Relaxed surfaces of CsGe2Al7Si9Th6 (P-6m2)

Miller indices refer to the conventional cell with roughly a = 4.2 Å, c = 37.2 Å. A slab's termination, or an adsorbate's site, needn't be the most stable one. Unless it was free, the lattice is the bulk crystal's, which may come from another functional.

A (0001) slab with Cs beyond the crystal's formula (Al7Cs2Ge2Si9Th6), relaxed in r2SCAN:
26
Lattice="4.1802 0 0 -2.0901 3.6202 0 0 0 53.3897" pbc="T T F"
Cs 0 0 8.473
Ge 0 2.413 10.976
Al 2.09 1.207 11.69
Al 0 2.413 13.537
Si 2.09 1.207 14.287
Th 0 0 16.159
Si 0 2.413 18.221
Al 2.09 1.207 18.306
Th 0 0 20.442
Si 2.09 1.207 22.476
Si 0 2.413 22.476
Th 0 0 24.486
Al 2.09 1.207 26.695
Si 0 2.413 26.695
Th 0 0 28.903
Si 2.09 1.207 30.913
Si 0 2.413 30.914
Th 0 0 32.948
Al 2.09 1.207 35.083
Si 0 2.413 35.169
Th 0 0 37.231
Si 2.09 1.207 39.102
Al 0 2.413 39.852
Al 2.09 1.207 41.7
Ge 0 2.413 42.414
Cs 0 0 44.917

A (0001) slab with Al3Cs2Si7Th4 beyond the crystal's formula (Al10Cs3Ge2Si16Th10), relaxed in r2SCAN:
41
Lattice="4.1802 0 0 -2.0901 3.6202 0 0 0 74.4561" pbc="T T F"
Cs 0 0 7.332
Si 0 2.413 10.19
Al 2.09 1.207 10.275
Th 0 0 12.529
Si 2.09 1.207 14.5
Si 0 2.413 14.488
Th 0 0 16.485
Al 2.09 1.207 18.718
Si 0 2.413 18.706
Th 0 0 20.923
Si 2.09 1.207 22.93
Si 0 2.413 22.931
Th 0 0 24.963
Al 2.09 1.207 27.092
Si 0 2.413 27.201
Th 0 0 29.255
Si 2.09 1.207 31.116
Al 0 2.413 31.933
Al 2.09 1.207 33.783
Ge 0 2.413 34.465
Cs 0 0 37.228
Ge 0 2.413 39.991
Al 2.09 1.207 40.673
Al 0 2.413 42.523
Si 2.09 1.207 43.34
Th 0 0 45.201
Si 0 2.413 47.255
Al 2.09 1.207 47.365
Th 0 0 49.493
Si 2.09 1.207 51.526
Si 0 2.413 51.525
Th 0 0 53.533
Al 2.09 1.207 55.738
Si 0 2.413 55.75
Th 0 0 57.971
Si 2.09 1.207 59.956
Si 0 2.413 59.968
Th 0 0 61.927
Al 2.09 1.207 64.181
Si 0 2.413 64.266
Cs 0 0 67.124

A (0001) slab with Al3CsSi9Th6 beyond the crystal's formula (Al24Cs4Ge6Si36Th24), relaxed in r2SCAN:
94
Lattice="4.1802 0 0 0 7.2404 0 0 0 90.3993" pbc="T T F"
Cs 0 5.269 10.543
Ge 2.09 1.091 11.911
Al 0 2.286 13.323
Al 2.09 6.138 13.6
Si 0 4.778 14.05
Si 2.09 1.258 14.433
Th 2.09 3.671 16.17
Th 0 7.159 16.193
Si 0 2.399 18.206
Al 2.09 1.202 18.292
Al 0 4.81 18.318
Si 2.09 6.028 18.256
Th 2.09 3.604 20.447
Th 0 7.237 20.444
Si 2.09 1.197 22.48
Si 0 2.404 22.477
Si 0 4.817 22.476
Si 2.09 6.024 22.474
Th 2.09 3.613 24.485
Th 0 7.231 24.486
Al 2.09 1.198 26.69
Si 0 2.405 26.694
Al 0 4.818 26.693
Si 2.09 6.026 26.693
Th 2.09 3.612 28.9
Th 0 7.233 28.9
Si 2.09 1.199 30.907
Si 0 2.406 30.908
Si 0 4.819 30.906
Si 2.09 6.026 30.908
Th 2.09 3.611 32.935
Th 0 7.231 32.935
Al 2.09 1.198 35.064
Al 0 4.818 35.064
Si 0 2.405 35.172
Si 2.09 6.025 35.172
Th 2.09 3.611 37.227
Th 0 7.231 37.226
Si 2.09 1.197 39.085
Si 0 4.818 39.085
Al 0 2.404 39.903
Al 2.09 6.024 39.903
Al 2.09 1.196 41.753
Al 0 4.816 41.753
Ge 0 2.402 42.436
Ge 2.09 6.022 42.436
Cs 2.09 3.608 45.2
Cs 0 7.228 45.2
Ge 0 2.402 47.963
Ge 2.09 6.022 47.963
Al 2.09 1.196 48.647
Al 0 4.816 48.647
Al 0 2.404 50.497
Al 2.09 6.024 50.497
Si 2.09 1.197 51.314
Si 0 4.818 51.314
Th 2.09 3.611 53.173
Th 0 7.231 53.173
Si 0 2.405 55.227
Si 2.09 6.025 55.227
Al 2.09 1.198 55.335
Al 0 4.818 55.335
Th 2.09 3.611 57.464
Th 0 7.231 57.464
Si 2.09 1.199 59.492
Si 0 2.406 59.491
Si 0 4.819 59.493
Si 2.09 6.026 59.492
Th 2.09 3.612 61.499
Th 0 7.233 61.5
Al 2.09 1.198 63.709
Si 0 2.405 63.706
Al 0 4.818 63.707
Si 2.09 6.026 63.706
Th 2.09 3.613 65.914
Th 0 7.231 65.913
Si 2.09 1.197 67.919
Si 0 2.404 67.922
Si 0 4.817 67.923
Si 2.09 6.024 67.925
Th 2.09 3.604 69.952
Th 0 7.237 69.955
Al 2.09 1.202 72.107
Al 0 4.81 72.081
Si 2.09 6.028 72.144
Si 0 2.399 72.194
Th 2.09 3.671 74.229
Th 0 7.159 74.206
Si 2.09 1.258 75.966
Si 0 4.778 76.349
Al 2.09 6.138 76.799
Al 0 2.286 77.076
Ge 2.09 1.091 78.488
Cs 0 5.269 79.856

A (0001) slab with Al5Cs3Si9Th6 beyond the crystal's formula (Al26Cs6Ge6Si36Th24), relaxed in r2SCAN:
98
Lattice="4.1802 0 0 0 7.2404 0 0 0 90.3993" pbc="T T F"
Cs 2.09 1.733 7.969
Cs 0 5.304 10.416
Ge 0 1.819 10.821
Al 2.09 0.894 11.814
Al 0 2.452 13.325
Al 2.09 6.141 13.556
Si 0 4.886 14.167
Si 2.09 1.325 14.358
Th 0 0.071 16.169
Th 2.09 3.751 16.151
Si 0 2.515 18.183
Si 2.09 6.137 18.22
Al 2.09 1.313 18.327
Al 0 4.928 18.327
Th 2.09 3.724 20.45
Th 0 0.108 20.456
Si 2.09 1.313 22.479
Si 0 2.519 22.479
Si 0 4.933 22.475
Si 2.09 6.139 22.48
Th 0 0.106 24.485
Th 2.09 3.727 24.485
Al 2.09 1.313 26.691
Si 0 2.521 26.695
Al 0 4.933 26.691
Si 2.09 6.141 26.697
Th 0 0.108 28.9
Th 2.09 3.728 28.9
Si 2.09 1.314 30.908
Si 0 2.52 30.908
Si 0 4.934 30.907
Si 2.09 6.14 30.908
Th 0 0.105 32.936
Th 2.09 3.726 32.936
Al 2.09 1.313 35.065
Al 0 4.933 35.064
Si 0 2.52 35.171
Si 2.09 6.14 35.172
Th 0 0.107 37.226
Th 2.09 3.727 37.226
Si 2.09 1.314 39.085
Si 0 4.934 39.085
Al 0 2.52 39.903
Al 2.09 6.14 39.903
Al 2.09 1.312 41.754
Al 0 4.932 41.754
Ge 0 2.519 42.436
Ge 2.09 6.139 42.436
Cs 0 0.105 45.2
Cs 2.09 3.726 45.2
Ge 0 2.519 47.963
Ge 2.09 6.139 47.963
Al 2.09 1.312 48.646
Al 0 4.932 48.646
Al 0 2.52 50.496
Al 2.09 6.14 50.496
Si 2.09 1.314 51.314
Si 0 4.934 51.314
Th 0 0.107 53.173
Th 2.09 3.727 53.173
Si 0 2.52 55.228
Si 2.09 6.14 55.227
Al 2.09 1.313 55.335
Al 0 4.933 55.335
Th 0 0.105 57.463
Th 2.09 3.726 57.463
Si 2.09 1.314 59.491
Si 0 2.52 59.491
Si 0 4.934 59.492
Si 2.09 6.14 59.491
Th 0 0.108 61.499
Th 2.09 3.728 61.499
Al 2.09 1.313 63.709
Si 0 2.521 63.704
Al 0 4.933 63.709
Si 2.09 6.141 63.703
Th 0 0.106 65.914
Th 2.09 3.727 65.914
Si 2.09 1.313 67.92
Si 0 2.519 67.92
Si 0 4.933 67.925
Si 2.09 6.139 67.92
Th 0 0.108 69.943
Th 2.09 3.724 69.949
Al 2.09 1.313 72.073
Al 0 4.928 72.073
Si 0 2.515 72.217
Si 2.09 6.137 72.18
Th 0 0.071 74.23
Th 2.09 3.751 74.249
Si 2.09 1.325 76.042
Si 0 4.886 76.233
Al 2.09 6.141 76.843
Al 0 2.452 77.074
Al 2.09 0.894 78.585
Ge 0 1.819 79.578
Cs 0 5.304 79.983
Cs 2.09 1.733 82.431
